Relaxed crystal structures

Zr4CON2 (I4/mmm), relaxed in r2SCAN:
{"group": "I4/mmm", "cell": {"a": 4.61, "c": 9.29}, "sites": [["Zr", "4c", 0, 0.5, 0], ["Zr", "4e", 0, 0, 0.237], ["C", "2a", 0, 0, 0], ["O", "2b", 0, 0, 0.5], ["N", "4d", 0, 0.5, 0.25]]}

Zr3TaCN3 (P4/mmm), relaxed in r2SCAN:
{"group": "P4/mmm", "cell": {"a": 4.57, "c": 4.539}, "sites": [["Ta", "1a", 0, 0, 0], ["Zr", "1c", 0.5, 0.5, 0], ["Zr", "2e", 0, 0.5, 0.5], ["C", "1b", 0, 0, 0.5], ["N", "1d", 0.5, 0.5, 0.5], ["N", "2f", 0, 0.5, 0]]}

Zr3TaCN3 (Pm-3m), relaxed in r2SCAN:
{"group": "Pm-3m", "cell": {"a": 4.565}, "sites": [["Ta", "1a", 0, 0, 0], ["Zr", "3c", 0, 0.5, 0.5], ["C", "1b", 0.5, 0.5, 0.5], ["N", "3d", 0.5, 0, 0]]}

Zr3TaCN3 (P4/mmm), relaxed in r2SCAN:
{"group": "P4/mmm", "cell": {"a": 3.215, "c": 9.15}, "sites": [["Ta", "1a", 0, 0, 0], ["C", "1c", 0.5, 0.5, 0], ["Zr", "2h", 0.5, 0.5, 0.2468], ["N", "2g", 0, 0, 0.2457], ["Zr", "1b", 0, 0, 0.5], ["N", "1d", 0.5, 0.5, 0.5]]}

Zr4CON2 (Pmmm), relaxed in PBE:
{"group": "Pmmm", "cell": {"a": 3.275, "b": 6.565, "c": 4.614}, "sites": [["Zr", "1c", 0, 0, 0.5], ["Zr", "1g", 0, 0.5, 0.5], ["Zr", "2o", 0.5, 0.2359, 0], ["C", "1a", 0, 0, 0], ["O", "1e", 0, 0.5, 0], ["N", "2p", 0.5, 0.2547, 0.5]]}

Zr3CON (Imm2), relaxed in PBE:
{"group": "Imm2", "cell": {"a": 3.287, "b": 4.613, "c": 9.9}, "sites": [["Zr", "2b", 0, 0.5, 0.994], ["Zr", "2b", 0, 0.5, 0.35], ["Zr", "2b", 0, 0.5, 0.6684], ["C", "2a", 0, 0, 0.0065], ["N", "2a", 0, 0, 0.3376], ["O", "2a", 0, 0, 0.6704]]}

Hf3CON (Imm2), relaxed in PBE:
{"group": "Imm2", "cell": {"a": 3.256, "b": 4.566, "c": 9.81}, "sites": [["Hf", "2b", 0, 0.5, 0.994], ["Hf", "2b", 0, 0.5, 0.3534], ["Hf", "2b", 0, 0.5, 0.6691], ["C", "2a", 0, 0, 0.0089], ["N", "2a", 0, 0, 0.3378], ["O", "2a", 0, 0, 0.6723]]}

Zr3CON (Imm2), relaxed in r2SCAN:
{"group": "Imm2", "cell": {"a": 3.281, "b": 4.606, "c": 9.875}, "sites": [["Zr", "2b", 0, 0.5, 0.994], ["Zr", "2b", 0, 0.5, 0.35], ["Zr", "2b", 0, 0.5, 0.6679], ["C", "2a", 0, 0, 0.0064], ["N", "2a", 0, 0, 0.3373], ["O", "2a", 0, 0, 0.6704]]}
